Relaxed structures: amorphous Sr2Ta2O7 on GaN

The learned potential PET-MAD made the insulator by melting and quenching. DFT then relaxed each cell, the stacks only partly.

A periodic stack with two interfaces, and hydrogen caps where the channel is cut (Ga120H18N120O72Sr18Ta18), relaxed in r2SCAN:
366
Lattice="9.5674 5.5237 0 -9.5674 5.5237 0 0 0 47.1224" pbc="T T T"
Ga 1.581 2.738 0.009
Ga -3.193 5.502 0.036
Ga 0.014 5.495 -0.005
Ga 3.172 5.499 0.021
Ga 4.794 8.236 0.002
Ga -1.573 8.257 0.027
Ga 4.758 2.765 0.087
Ga 1.593 8.298 0.085
N -7.98 4.617 0.629
N -4.811 4.579 0.597
N -1.589 4.566 0.599
N 3.19 7.354 0.648
N -1.595 10.102 0.617
N -0.002 1.801 0.658
N 3.182 1.837 0.664
N 1.59 4.565 0.661
N 4.768 4.603 0.653
N 0.004 7.34 0.661
N 6.376 7.344 0.675
N -3.191 7.361 0.667
Ga -3.188 1.84 2.598
Ga -0.001 1.836 2.592
Ga 3.185 1.841 2.602
Ga -7.975 4.612 2.587
Ga -4.792 4.599 2.573
Ga -1.591 4.595 2.575
Ga 1.594 4.596 2.596
Ga 4.782 4.608 2.599
Ga 7.974 4.604 2.58
Ga -3.188 7.367 2.607
Ga -0.002 7.36 2.604
Ga 3.194 7.363 2.597
N 0 0 3.237
N -4.784 2.762 3.237
N -1.595 2.762 3.237
N 1.595 2.762 3.237
N 4.784 2.762 3.237
N -6.378 5.524 3.237
N -3.189 5.524 3.237
N 0 5.524 3.237
N 3.189 5.524 3.237
N 6.378 5.524 3.237
N -1.595 8.286 3.237
N 1.595 8.286 3.237
Ga 0 0 5.194
Ga -4.784 2.762 5.194
Ga -1.595 2.762 5.194
Ga 1.595 2.762 5.194
Ga 4.784 2.762 5.194
Ga -6.378 5.524 5.194
Ga -3.189 5.524 5.194
Ga 0 5.524 5.194
Ga 3.189 5.524 5.194
Ga 6.378 5.524 5.194
Ga -1.595 8.286 5.194
Ga 1.595 8.286 5.194
N -3.189 1.841 5.835
N 0 1.841 5.835
N 3.189 1.841 5.835
N -7.973 4.603 5.835
N -4.784 4.603 5.835
N -1.595 4.603 5.835
N 1.595 4.603 5.835
N 4.784 4.603 5.835
N 7.973 4.603 5.835
N -3.189 7.365 5.835
N 0 7.365 5.835
N 3.189 7.365 5.835
Ga -3.189 1.841 7.792
Ga 0 1.841 7.792
Ga 3.189 1.841 7.792
Ga -7.973 4.603 7.792
Ga -4.784 4.603 7.792
Ga -1.595 4.603 7.792
Ga 1.595 4.603 7.792
Ga 4.784 4.603 7.792
Ga 7.973 4.603 7.792
Ga -3.189 7.365 7.792
Ga 0 7.365 7.792
Ga 3.189 7.365 7.792
N 0 0 8.432
N -4.784 2.762 8.432
N -1.595 2.762 8.432
N 1.595 2.762 8.432
N 4.784 2.762 8.432
N -6.378 5.524 8.432
N -3.189 5.524 8.432
N 0 5.524 8.432
N 3.189 5.524 8.432
N 6.378 5.524 8.432
N -1.595 8.286 8.432
N 1.595 8.286 8.432
Ga 0 0 10.389
Ga -4.784 2.762 10.389
Ga -1.595 2.762 10.389
Ga 1.595 2.762 10.389
Ga 4.784 2.762 10.389
Ga -6.378 5.524 10.389
Ga -3.189 5.524 10.389
Ga 0 5.524 10.389
Ga 3.189 5.524 10.389
Ga 6.378 5.524 10.389
Ga -1.595 8.286 10.389
Ga 1.595 8.286 10.389
N -3.189 1.841 11.029
N 0 1.841 11.029
N 3.189 1.841 11.029
N -7.973 4.603 11.029
N -4.784 4.603 11.029
N -1.595 4.603 11.029
N 1.595 4.603 11.029
N 4.784 4.603 11.029
N 7.973 4.603 11.029
N -3.189 7.365 11.029
N 0 7.365 11.029
N 3.189 7.365 11.029
H -3.189 1.841 12.049
H 0 1.841 12.049
H 3.189 1.841 12.049
H -7.973 4.603 12.049
H -1.595 4.603 12.049
H 4.784 4.603 12.049
H -3.189 7.365 12.049
H 0 7.365 12.049
H 3.189 7.365 12.049
H -3.189 1.841 16.009
H 0 1.841 16.009
H 3.189 1.841 16.009
H -7.973 4.603 16.009
H -1.595 4.603 16.009
H 4.784 4.603 16.009
H -3.189 7.365 16.009
H 0 7.365 16.009
H 3.189 7.365 16.009
N -3.189 1.841 17.029
N 0 1.841 17.029
N 3.189 1.841 17.029
N -7.973 4.603 17.029
N -4.784 4.603 17.029
N -1.595 4.603 17.029
N 1.595 4.603 17.029
N 4.784 4.603 17.029
N 7.973 4.603 17.029
N -3.189 7.365 17.029
N 0 7.365 17.029
N 3.189 7.365 17.029
Ga 0 0 17.669
Ga -4.784 2.762 17.669
Ga -1.595 2.762 17.669
Ga 1.595 2.762 17.669
Ga 4.784 2.762 17.669
Ga -6.378 5.524 17.669
Ga -3.189 5.524 17.669
Ga 0 5.524 17.669
Ga 3.189 5.524 17.669
Ga 6.378 5.524 17.669
Ga -1.595 8.286 17.669
Ga 1.595 8.286 17.669
N 0 0 19.626
N -4.784 2.762 19.626
N -1.595 2.762 19.626
N 1.595 2.762 19.626
N 4.784 2.762 19.626
N -6.378 5.524 19.626
N -3.189 5.524 19.626
N 0 5.524 19.626
N 3.189 5.524 19.626
N 6.378 5.524 19.626
N -1.595 8.286 19.626
N 1.595 8.286 19.626
Ga -3.189 1.841 20.266
Ga 0 1.841 20.266
Ga 3.189 1.841 20.266
Ga -7.973 4.603 20.266
Ga -4.784 4.603 20.266
Ga -1.595 4.603 20.266
Ga 1.595 4.603 20.266
Ga 4.784 4.603 20.266
Ga 7.973 4.603 20.266
Ga -3.189 7.365 20.266
Ga 0 7.365 20.266
Ga 3.189 7.365 20.266
N -3.189 1.841 22.223
N 0 1.841 22.223
N 3.189 1.841 22.223
N -7.973 4.603 22.223
N -4.784 4.603 22.223
N -1.595 4.603 22.223
N 1.595 4.603 22.223
N 4.784 4.603 22.223
N 7.973 4.603 22.223
N -3.189 7.365 22.223
N 0 7.365 22.223
N 3.189 7.365 22.223
Ga 0 0 22.863
Ga -4.784 2.762 22.863
Ga -1.595 2.762 22.863
Ga 1.595 2.762 22.863
Ga 4.784 2.762 22.863
Ga -6.378 5.524 22.863
Ga -3.189 5.524 22.863
Ga 0 5.524 22.863
Ga 3.189 5.524 22.863
Ga 6.378 5.524 22.863
Ga -1.595 8.286 22.863
Ga 1.595 8.286 22.863
N 0 0 24.82
N -4.784 2.762 24.82
N -1.595 2.762 24.82
N 1.595 2.762 24.82
N 4.784 2.762 24.82
N -6.378 5.524 24.82
N -3.189 5.524 24.82
N 0 5.524 24.82
N 3.189 5.524 24.82
N 6.378 5.524 24.82
N -1.595 8.286 24.82
N 1.595 8.286 24.82
Ga -4.787 4.61 25.425
Ga -3.187 1.841 25.47
Ga -0.005 1.837 25.476
Ga 3.178 1.845 25.479
Ga -7.978 4.61 25.475
Ga -1.584 4.596 25.464
Ga 1.598 4.616 25.47
Ga 4.786 4.608 25.456
Ga 7.972 4.618 25.492
Ga -3.175 7.371 25.466
Ga 0 7.362 25.467
Ga 3.189 7.359 25.458
N -4.789 4.658 27.329
N -0.021 1.835 27.423
N -3.203 1.854 27.416
N -7.986 4.623 27.445
N -1.561 4.589 27.407
N 4.798 4.594 27.382
N 1.611 4.67 27.402
N -3.122 7.392 27.439
N 0.016 7.385 27.418
N 3.195 7.364 27.402
N 3.152 1.869 27.452
N 7.97 4.668 27.459
Ga -4.788 2.812 27.988
Ga -6.37 5.531 28.044
Ga -3.167 5.513 27.954
Ga -4.767 8.272 27.968
Ga 1.624 8.286 27.993
Ga 0.001 0.038 28.128
Ga -1.62 2.749 28.067
Ga 1.534 2.844 28.063
Ga 3.223 5.524 28.07
Ga 0.018 5.552 28.09
Ga 6.338 5.556 28.109
Ga -1.528 8.36 28.081
O -4.925 3.091 29.747
O 1.107 3.095 29.799
O -3.235 5.384 29.781
O -4.67 8.241 29.837
O -1.662 2.692 29.949
O -6.292 5.488 29.901
O 3.492 5.466 29.892
O 6.155 5.505 29.94
O -0.153 5.576 29.929
O 1.642 8.361 29.902
O -1.1 8.609 29.892
O -9.453 5.482 30.082
Ta 4.795 4.28 30.836
Ta -4.728 4.792 30.815
Ta -0.522 3.914 30.861
Ta 0.428 9.31 30.913
Sr -2.273 7.027 31.348
Sr 2.214 1.682 31.361
Sr 3.379 7.373 31.397
Sr 7.587 6.369 31.763
O -4.575 6.256 32.027
O 3.432 3.908 32.121
O -1.702 4.759 32.055
O -4.696 3.535 32.212
O 6.12 4.131 32.18
O 0.302 3.004 32.279
O 1.683 9.98 32.332
O -0.35 8.205 32.375
O 2.125 6.719 33.346
O -0.137 0.378 33.545
Sr -4.782 8.064 33.686
O 2.472 1.536 33.881
Sr -3.314 4.35 33.942
Sr 1.43 4.326 33.879
Ta 0.612 7.568 33.939
O -2.262 2.089 34.026
Ta -7.689 5.291 34.229
O -0.153 6.163 34.744
O -3.127 6.638 34.71
O -6.077 4.668 34.845
Ta -0.732 1.558 34.898
O 1.07 8.994 35.041
O 0.145 3.084 35.566
O -8.52 5.989 35.928
O 4.892 2.909 36.116
O 8.071 6.16 36.38
Ta -3.422 6.977 36.501
Sr 2.908 8.9 36.902
Sr 2.736 2.01 36.97
O -2.579 5.203 37.198
Sr 6.248 4.758 37.263
O -2.197 8.087 37.313
O -4.883 6.144 37.526
O 1.602 6.923 37.609
O 4.315 6.073 37.705
Ta -0.051 0.229 37.798
Sr -0.398 4.134 37.928
O 1.109 9.881 38.129
O 2.261 4.016 38.323
O 0.548 1.826 38.525
Ta 2.721 5.815 38.553
O -5.03 3.549 38.71
Ta -3.735 4.845 38.757
O 8.12 5.11 38.808
Sr -0.382 8.095 38.949
O -2.38 3.767 39.462
O 0.59 5.772 39.891
O -3.789 6.219 40.104
O -7.152 5.839 40.291
O 3.192 6.336 40.363
Sr 1.989 2.621 40.654
Sr 5.711 7.687 40.8
O -1.935 8.289 40.852
O 1.205 8.391 40.935
O 4.457 3.127 41.166
Ta -7.136 4.312 41.242
Ta 1.51 6.293 41.443
Ta -3.577 7.637 41.372
O -5.41 3.819 41.531
O 1.662 4.587 42.23
O 0.817 1.748 42.805
O 5.993 6.273 42.772
O -3.717 6.414 42.903
O -7.672 4.827 42.98
O 0.263 6.798 42.951
O 2.824 6.885 42.977
Sr -0.679 9.137 42.954
O -2.821 3.227 43.088
O -3.119 8.772 43.11
Sr 4.33 4.664 43.341
Sr -0.435 3.831 43.599
Sr -4.931 4.504 43.786
Ta 1.415 0.858 44.323
Ta 6.409 7.303 44.292
Ta 1.626 6.634 44.439
Ta -3.272 7.471 44.528
O -6.522 5.743 45.24
O 0.05 10.977 45.195
O -1.579 2.393 45.295
O 1.457 2.493 45.309
O 0.236 5.519 45.29
O 2.979 5.57 45.311
O 6.3 5.597 45.305
O -3.281 5.699 45.336
O -1.65 8.092 45.283
O 4.962 8.12 45.258
O 1.566 8.231 45.346
O -4.735 8.286 45.333
Ga -1.589 2.692 47.116
Ga -6.39 5.548 47.084
Ga 6.367 5.503 47.104
Ga -0.027 11.028 47.091

A periodic stack with two interfaces, and hydrogen caps where the channel is cut (Ga120H18N120O72Sr18Ta18), relaxed in r2SCAN:
366
Lattice="9.5674 5.5237 0 -9.5674 5.5237 0 0 0 48.6196" pbc="T T T"
Ga 0.035 0.044 0.06
Ga -6.446 5.54 0.13
Ga -1.609 8.278 0.157
Ga -3.125 5.487 0.253
Ga 6.355 5.511 0.327
N 3.187 7.416 0.518
N 0 1.875 0.62
N 4.785 4.497 0.551
N 1.633 4.668 0.561
N 6.32 7.381 0.576
N 3.166 1.856 0.673
N -1.537 4.512 0.657
N -4.793 4.642 0.71
N 7.982 4.62 0.668
N -0.021 7.339 0.668
N -3.187 7.358 0.719
N 1.563 10.109 0.704
Ga 1.6 4.613 2.533
Ga 3.187 7.375 2.516
Ga -3.194 1.876 2.581
Ga 0.002 1.858 2.558
Ga 3.182 1.85 2.593
Ga -4.793 4.602 2.63
Ga -1.567 4.581 2.596
Ga 4.756 4.572 2.575
Ga -3.201 7.373 2.638
Ga 0.009 7.353 2.599
Ga -1.577 10.126 2.647
Ga 1.591 10.117 2.62
N 0 0 3.237
N -4.784 2.762 3.237
N -1.595 2.762 3.237
N 1.595 2.762 3.237
N 4.784 2.762 3.237
N -6.378 5.524 3.237
N -3.189 5.524 3.237
N 0 5.524 3.237
N 3.189 5.524 3.237
N 6.378 5.524 3.237
N -1.595 8.286 3.237
N 1.595 8.286 3.237
Ga 0 0 5.194
Ga -4.784 2.762 5.194
Ga -1.595 2.762 5.194
Ga 1.595 2.762 5.194
Ga 4.784 2.762 5.194
Ga -6.378 5.524 5.194
Ga -3.189 5.524 5.194
Ga 0 5.524 5.194
Ga 3.189 5.524 5.194
Ga 6.378 5.524 5.194
Ga -1.595 8.286 5.194
Ga 1.595 8.286 5.194
N -3.189 1.841 5.835
N 0 1.841 5.835
N 3.189 1.841 5.835
N -7.973 4.603 5.835
N -4.784 4.603 5.835
N -1.595 4.603 5.835
N 1.595 4.603 5.835
N 4.784 4.603 5.835
N 7.973 4.603 5.835
N -3.189 7.365 5.835
N 0 7.365 5.835
N 3.189 7.365 5.835
Ga -3.189 1.841 7.792
Ga 0 1.841 7.792
Ga 3.189 1.841 7.792
Ga -7.973 4.603 7.792
Ga -4.784 4.603 7.792
Ga -1.595 4.603 7.792
Ga 1.595 4.603 7.792
Ga 4.784 4.603 7.792
Ga 7.973 4.603 7.792
Ga -3.189 7.365 7.792
Ga 0 7.365 7.792
Ga 3.189 7.365 7.792
N 0 0 8.432
N -4.784 2.762 8.432
N -1.595 2.762 8.432
N 1.595 2.762 8.432
N 4.784 2.762 8.432
N -6.378 5.524 8.432
N -3.189 5.524 8.432
N 0 5.524 8.432
N 3.189 5.524 8.432
N 6.378 5.524 8.432
N -1.595 8.286 8.432
N 1.595 8.286 8.432
Ga 0 0 10.389
Ga -4.784 2.762 10.389
Ga -1.595 2.762 10.389
Ga 1.595 2.762 10.389
Ga 4.784 2.762 10.389
Ga -6.378 5.524 10.389
Ga -3.189 5.524 10.389
Ga 0 5.524 10.389
Ga 3.189 5.524 10.389
Ga 6.378 5.524 10.389
Ga -1.595 8.286 10.389
Ga 1.595 8.286 10.389
N -3.189 1.841 11.029
N 0 1.841 11.029
N 3.189 1.841 11.029
N -7.973 4.603 11.029
N -4.784 4.603 11.029
N -1.595 4.603 11.029
N 1.595 4.603 11.029
N 4.784 4.603 11.029
N 7.973 4.603 11.029
N -3.189 7.365 11.029
N 0 7.365 11.029
N 3.189 7.365 11.029
H -3.189 1.841 12.049
H 0 1.841 12.049
H 3.189 1.841 12.049
H -7.973 4.603 12.049
H -1.595 4.603 12.049
H 4.784 4.603 12.049
H -3.189 7.365 12.049
H 0 7.365 12.049
H 3.189 7.365 12.049
H -3.189 1.841 16.009
H 0 1.841 16.009
H 3.189 1.841 16.009
H -7.973 4.603 16.009
H -1.595 4.603 16.009
H 4.784 4.603 16.009
H -3.189 7.365 16.009
H 0 7.365 16.009
H 3.189 7.365 16.009
N -3.189 1.841 17.029
N 0 1.841 17.029
N 3.189 1.841 17.029
N -7.973 4.603 17.029
N -4.784 4.603 17.029
N -1.595 4.603 17.029
N 1.595 4.603 17.029
N 4.784 4.603 17.029
N 7.973 4.603 17.029
N -3.189 7.365 17.029
N 0 7.365 17.029
N 3.189 7.365 17.029
Ga 0 0 17.669
Ga -4.784 2.762 17.669
Ga -1.595 2.762 17.669
Ga 1.595 2.762 17.669
Ga 4.784 2.762 17.669
Ga -6.378 5.524 17.669
Ga -3.189 5.524 17.669
Ga 0 5.524 17.669
Ga 3.189 5.524 17.669
Ga 6.378 5.524 17.669
Ga -1.595 8.286 17.669
Ga 1.595 8.286 17.669
N 0 0 19.626
N -4.784 2.762 19.626
N -1.595 2.762 19.626
N 1.595 2.762 19.626
N 4.784 2.762 19.626
N -6.378 5.524 19.626
N -3.189 5.524 19.626
N 0 5.524 19.626
N 3.189 5.524 19.626
N 6.378 5.524 19.626
N -1.595 8.286 19.626
N 1.595 8.286 19.626
Ga -3.189 1.841 20.266
Ga 0 1.841 20.266
Ga 3.189 1.841 20.266
Ga -7.973 4.603 20.266
Ga -4.784 4.603 20.266
Ga -1.595 4.603 20.266
Ga 1.595 4.603 20.266
Ga 4.784 4.603 20.266
Ga 7.973 4.603 20.266
Ga -3.189 7.365 20.266
Ga 0 7.365 20.266
Ga 3.189 7.365 20.266
N -3.189 1.841 22.223
N 0 1.841 22.223
N 3.189 1.841 22.223
N -7.973 4.603 22.223
N -4.784 4.603 22.223
N -1.595 4.603 22.223
N 1.595 4.603 22.223
N 4.784 4.603 22.223
N 7.973 4.603 22.223
N -3.189 7.365 22.223
N 0 7.365 22.223
N 3.189 7.365 22.223
Ga 0 0 22.863
Ga -4.784 2.762 22.863
Ga -1.595 2.762 22.863
Ga 1.595 2.762 22.863
Ga 4.784 2.762 22.863
Ga -6.378 5.524 22.863
Ga -3.189 5.524 22.863
Ga 0 5.524 22.863
Ga 3.189 5.524 22.863
Ga 6.378 5.524 22.863
Ga -1.595 8.286 22.863
Ga 1.595 8.286 22.863
N 0 0 24.82
N -4.784 2.762 24.82
N -1.595 2.762 24.82
N 1.595 2.762 24.82
N 4.784 2.762 24.82
N -6.378 5.524 24.82
N -3.189 5.524 24.82
N 0 5.524 24.82
N 3.189 5.524 24.82
N 6.378 5.524 24.82
N -1.595 8.286 24.82
N 1.595 8.286 24.82
Ga 0.007 1.868 25.416
Ga 1.599 4.608 25.449
Ga -1.62 10.111 25.42
Ga 1.618 10.107 25.422
Ga 3.199 1.847 25.479
Ga -4.79 4.593 25.514
Ga -1.596 4.612 25.46
Ga 4.792 4.606 25.503
Ga -3.203 7.367 25.478
Ga 0.011 7.368 25.466
Ga 3.191 7.373 25.528
Ga 6.366 7.365 25.515
N 0.032 1.855 27.39
N 3.215 1.871 27.41
N -1.599 4.627 27.407
N 1.601 4.598 27.37
N -3.216 7.375 27.431
N 0.018 7.357 27.391
N -1.588 10.083 27.374
N 1.593 10.108 27.356
N -3.179 1.852 27.469
N -4.816 4.602 27.489
N 4.837 4.634 27.453
N 3.183 7.388 27.488
Ga -0.001 11.038 27.639
Ga -1.58 2.779 28.016
Ga 1.643 2.777 28.046
Ga -3.216 5.524 28.022
Ga 0.042 5.526 27.994
Ga 3.198 5.521 28.048
Ga -1.576 8.245 28.017
Ga 4.781 2.803 28.127
Ga -6.439 5.552 28.096
Ga 6.445 5.531 28.18
Ga 1.564 8.3 28.179
Ga 4.782 8.281 28.26
O -1.213 2.838 29.81
O 3.096 5.321 29.842
O -6.891 5.722 29.82
O -1.607 7.921 29.838
O 1.637 3.005 29.884
O -0.014 5.489 29.874
O 6.997 5.468 29.903
O -3.14 5.588 29.939
O 4.672 2.899 29.989
O 1.355 8.496 29.956
O 4.853 8.22 30.075
Ta -1.575 6.236 30.762
Ta 0.135 3.445 31.071
Sr -8.729 5.039 31.081
Ta 3.347 3.834 31.167
Sr 2.935 7.274 31.238
Sr -2.83 1.794 31.321
Sr -5.194 5.842 31.322
Sr -2.943 9.291 31.554
O -1.202 4.589 31.952
O 0.088 1.917 32.094
O 4.464 4.946 32.104
O 1.576 4.346 32.155
O 3.442 2.288 32.307
O -1.803 7.113 32.382
O -6.66 4.287 32.585
O 7.454 5.591 32.984
O 1.828 7.335 33.676
O 0.252 9.911 33.696
Sr -0.086 5.848 33.812
Sr 1.744 2.473 33.965
Ta 1.948 9.146 34.023
Ta 8.336 5.46 34.599
O -0.269 3.779 34.955
O -2.254 1.439 35.446
O 0.246 0.984 35.506
O -6.974 4.112 35.642
O -2.115 9.762 35.596
O 2.833 2.705 36.146
Ta -0.881 2.636 36.235
Sr 5.447 5.447 36.356
O 1.779 5.41 36.856
Sr -7.332 5.923 37.191
O -2.052 3.509 37.3
Ta 2.214 3.793 37.53
O 0.511 2.809 37.713
O 4.213 6.955 38.047
O 4.264 4.148 38.08
O 6.717 5.771 38.62
O -9.257 5.419 38.653
O -5.975 4.631 38.844
Sr 1.738 6.807 38.981
O 3.027 2.049 39.126
O -0.773 6.367 39.338
Sr -1.16 3.905 39.48
O 2.158 4.488 39.473
Ta 8.323 5.151 39.526
Ta 5.251 6.769 39.484
O -3.425 2.892 39.84
Ta 3.941 3.496 39.859
O -3.403 5.536 40.023
Ta -4.88 4.255 40.176
Ta -2.243 7.111 40.204
O -1.27 8.898 40.188
O -3.933 8.208 40.286
O 3.834 7.934 40.626
O 4.553 5.496 40.742
Sr 1.355 1.317 40.822
O -1.096 0.793 40.867
O 0.331 3.513 41.477
O 3.172 3.221 41.722
O 1.648 6.235 41.73
O 1.432 10.064 41.673
O -5.552 5.004 41.778
O -1.968 6.894 41.969
Ta 1.71 4.405 42.284
Ta 3.815 6.928 42.44
Sr 0.128 8.155 42.36
Sr -4.38 6.862 42.734
O 5.415 7.388 43.108
Ta -7.125 4.819 43.201
O -7.368 6.648 43.347
O 2.729 8.197 43.384
O 3.493 5.395 43.489
O 1.226 4.186 44.062
O 0.888 9.941 44.339
O -5.43 5.091 44.395
O -3.131 6.27 44.721
O -0.561 7.602 44.682
O 7.714 4.872 45.053
Sr 0.211 1.997 45.236
Sr 1.777 6.58 45.303
Sr 3.431 3.555 45.38
Sr 5.971 6.897 45.443
Ta -0.363 9.538 45.709
Ta -1.721 6.658 45.893
Ta -4.777 5.365 46.115
O -1.73 2.338 46.649
O -4.616 3.458 46.698
O -0.289 5.666 46.697
O 3.654 5.651 46.654
O -4.776 7.446 46.714
O 1.703 2.89 46.757
O 1.046 8.397 46.786
O -6.434 5.421 46.926
O -1.779 8.299 46.889
O 0.039 10.97 46.864
O -2.966 5.541 47.047
Ga -1.593 2.71 48.405
Ga 3.254 5.553 48.447
Ga 1.609 2.793 48.537
Ga -4.809 2.884 48.496
Ga -4.784 8.09 48.487
Ga 1.523 8.32 48.543
Ga -0.013 5.506 48.576
